Relaxed structures from a DFT study of the reaction O3* → O2* + O* on Ir(111) precovered with 1.2 (MeCp) per nm²

They can include metastable forms and reference structures, such as a clean host or a free molecule. Learned potentials proposed many of the starting structures, and made any amorphous part.

A slab (C12H14Ir150), relaxed in rev-vdW-DF2 with the first 100 atoms held:
176
Lattice="13.643 0 0 -6.8215 11.8152 0 0 0 27.5" pbc="T T F"
Ir 1.364 0.788 6
Ir 4.093 0.788 6
Ir 6.821 0.788 6
Ir 9.55 0.788 6
Ir 12.279 0.788 6
Ir 0 3.151 6
Ir 2.729 3.151 6
Ir 5.457 3.151 6
Ir 8.186 3.151 6
Ir 10.914 3.151 6
Ir -1.364 5.514 6
Ir 1.364 5.514 6
Ir 4.093 5.514 6
Ir 6.822 5.514 6
Ir 9.55 5.514 6
Ir -2.729 7.877 6
Ir 0 7.877 6
Ir 2.729 7.877 6
Ir 5.457 7.877 6
Ir 8.186 7.877 6
Ir -4.093 10.24 6
Ir -1.364 10.24 6
Ir 1.364 10.24 6
Ir 4.093 10.24 6
Ir 6.822 10.24 6
Ir 0 0 8.228
Ir 2.729 0 8.228
Ir 5.457 0 8.228
Ir 8.186 0 8.228
Ir 10.914 0 8.228
Ir -1.364 2.363 8.228
Ir 1.364 2.363 8.228
Ir 4.093 2.363 8.228
Ir 6.822 2.363 8.228
Ir 9.55 2.363 8.228
Ir -2.729 4.726 8.228
Ir 0 4.726 8.228
Ir 2.729 4.726 8.228
Ir 5.457 4.726 8.228
Ir 8.186 4.726 8.228
Ir -4.093 7.089 8.228
Ir -1.364 7.089 8.228
Ir 1.364 7.089 8.228
Ir 4.093 7.089 8.228
Ir 6.821 7.089 8.228
Ir -5.457 9.452 8.228
Ir -2.729 9.452 8.228
Ir 0 9.452 8.228
Ir 2.729 9.452 8.228
Ir 5.457 9.452 8.228
Ir 0 1.575 10.456
Ir 2.729 1.575 10.456
Ir 5.457 1.575 10.456
Ir 8.186 1.575 10.456
Ir 10.914 1.575 10.456
Ir -1.364 3.938 10.456
Ir 1.364 3.938 10.456
Ir 4.093 3.938 10.456
Ir 6.822 3.938 10.456
Ir 9.55 3.938 10.456
Ir -2.729 6.301 10.456
Ir 0 6.301 10.456
Ir 2.729 6.301 10.456
Ir 5.457 6.301 10.456
Ir 8.186 6.301 10.456
Ir -4.093 8.665 10.456
Ir -1.364 8.665 10.456
Ir 1.364 8.665 10.456
Ir 4.093 8.665 10.456
Ir 6.821 8.665 10.456
Ir -5.457 11.027 10.456
Ir -2.729 11.027 10.456
Ir 0 11.027 10.456
Ir 2.729 11.027 10.456
Ir 5.457 11.027 10.456
Ir 1.364 0.788 12.684
Ir 4.093 0.788 12.684
Ir 6.821 0.788 12.684
Ir 9.55 0.788 12.684
Ir 12.279 0.788 12.684
Ir 0 3.151 12.684
Ir 2.729 3.151 12.684
Ir 5.457 3.151 12.684
Ir 8.186 3.151 12.684
Ir 10.914 3.151 12.684
Ir -1.364 5.514 12.684
Ir 1.364 5.514 12.684
Ir 4.093 5.514 12.684
Ir 6.822 5.514 12.684
Ir 9.55 5.514 12.684
Ir -2.729 7.877 12.684
Ir 0 7.877 12.684
Ir 2.729 7.877 12.684
Ir 5.457 7.877 12.684
Ir 8.186 7.877 12.684
Ir -4.093 10.24 12.684
Ir -1.364 10.24 12.684
Ir 1.364 10.24 12.684
Ir 4.093 10.24 12.684
Ir 6.822 10.24 12.684
Ir 8.181 0.003 14.919
Ir 1.363 2.361 14.892
Ir 4.1 2.359 14.898
Ir 6.839 2.352 14.915
Ir 9.535 2.361 14.92
Ir 12.271 2.363 14.898
Ir -2.735 4.735 14.907
Ir -0.005 4.729 14.89
Ir 2.73 4.728 14.892
Ir 5.467 4.724 14.893
Ir 8.187 4.736 14.92
Ir -4.095 7.09 14.917
Ir -1.374 7.09 14.907
Ir 1.361 7.096 14.897
Ir 4.095 7.091 14.895
Ir 6.845 7.079 14.916
Ir -5.439 9.439 14.914
Ir -2.736 9.447 14.92
Ir -0.006 9.467 14.919
Ir 2.723 9.465 14.902
Ir 5.459 9.451 14.898
Ir -4.087 11.808 14.895
Ir -1.346 11.806 14.916
Ir 4.08 11.814 14.904
Ir 6.821 11.813 14.896
Ir 6.787 8.688 17.049
Ir 0.002 1.579 17.083
Ir 2.72 1.582 17.077
Ir 5.414 1.601 17.058
Ir 10.952 1.596 17.063
Ir -1.344 3.933 17.076
Ir 1.365 3.938 17.077
Ir 4.082 3.942 17.077
Ir 6.792 3.949 17.076
Ir 9.556 3.926 17.064
Ir -2.701 6.286 17.148
Ir 0.015 6.287 17.075
Ir 2.726 6.298 17.083
Ir 5.429 6.29 17.07
Ir 1.367 8.622 17.063
Ir -1.348 8.666 17.062
Ir 4.099 8.656 17.071
Ir -2.752 11.049 17.076
Ir 5.467 11.027 17.074
Ir -5.461 11.056 17.076
Ir 2.759 11.01 17.153
Ir 8.193 1.598 17.269
Ir 8.154 6.287 17.297
Ir -4.098 8.692 17.276
Ir -0.016 11.01 17.268
C -3.188 6.585 19.192
C 2.277 11.289 19.216
C 8.888 0.961 19.262
C 7.484 1.266 19.312
C 9.082 6.005 19.285
C -3.395 8.063 19.273
C -4.802 8.35 19.324
C 0.883 10.727 19.262
C -0.083 11.79 19.312
C 8.094 7.051 19.37
H 9.665 1.614 19.666
H 8.916 5.006 19.693
H -2.626 8.727 19.672
H 0.706 9.727 19.665
H 7.062 2.168 19.757
H -2.404 6.143 19.818
H -5.227 9.252 19.768
H -1.075 11.705 19.757
H 6.084 7.695 19.872
H 6.365 5.947 20.059
H 3.38 9.622 20.055
H 4.272 11.161 20.054
C 6.825 6.939 20.172
C 3.279 10.709 20.195
H 7.061 7.096 21.241
H 2.952 10.899 21.235
